Computed properties of Fr2Ga2Sb2O (C2/m)

Fr2Ga2Sb2O was built from Fr2Ga2As2O (C2/m; itself a constructed crystal) by replacing As by Sb.

Method
We optimised the atoms and lattice with plane-wave HSE06 in our DFT code, keeping the symmetry. For comparison we relaxed it with r2SCAN (our DFT code) and the machine-learned potential PET-MAD-S 1.6.

Computing times, on virtual CPUs of a shared AMD EPYC server
Method | k-points | One run
HSE06 (our DFT code) | 6×6×3 | 47 s on 4 CPUs
r2SCAN (our DFT code) | 6×6×3 | 79 s on 1 CPU
r2SCAN+D3(BJ) (our DFT code) | 6×6×3 | 36 s on 1 CPU
r2SCANh (our DFT code) | 4×4×2 | 56 s on 2 CPUs
PET-MAD-S 1.6 | n/a | under 1 s on 1 CPU
One run is the wall time to compute the 7-atom cell from scratch, at fixed geometry with those k-points, plus any analysis of its bands, orbitals and charges, which differs between methods. Semilocal runs correct the energies, forces and stresses of r2SCANh (our DFT code) for a coarse k-mesh, and a single run's time leaves them out.

Spin-orbit coupling is left out of the properties listed below, though the crystal holds Sb.

Properties
Property | Method and value
Band gap (eV) | HSE06 gives 0.81, r2SCAN gives 0.51
Formation energy (eV/atom) | HSE06 gives −0.745, r2SCAN gives −0.827
Volume per atom (Å³) | HSE06 gives 32.19, r2SCAN gives 32.10, PET-MAD-S 1.6 gives 32.19
Bulk modulus (GPa) | PET-MAD-S 1.6 gives 28
Harmonic-mean electron mass (m_e) | r2SCAN gives 0.223
Harmonic-mean hole mass (m_e) | r2SCAN gives 1.24

In HSE06 the gap is indirect. PBEsol in our DFT code disagrees on the band gap, giving 0.21 eV. AM05 in the program VASP disagrees on the band gap, giving 0.23 eV.

Stability
At 0 K, HSE06 finds no imaginary vibration at the zone centre.

Structure
data_Fr2Ga2Sb2O
_symmetry_space_group_name_H-M 'C2/m'
_symmetry_Int_Tables_number 12
_cell_length_a 12.971
_cell_length_b 4.459
_cell_length_c 9.078
_cell_angle_alpha 90
_cell_angle_beta 120.87
_cell_angle_gamma 90
loop_
_atom_site_label
_atom_site_fract_x
_atom_site_fract_y
_atom_site_fract_z
O1 0 0 0
Ga1 0.1585 0 0.0491
Sb1 0.2103 0 0.7871
Fr1 0.5574 0 0.3209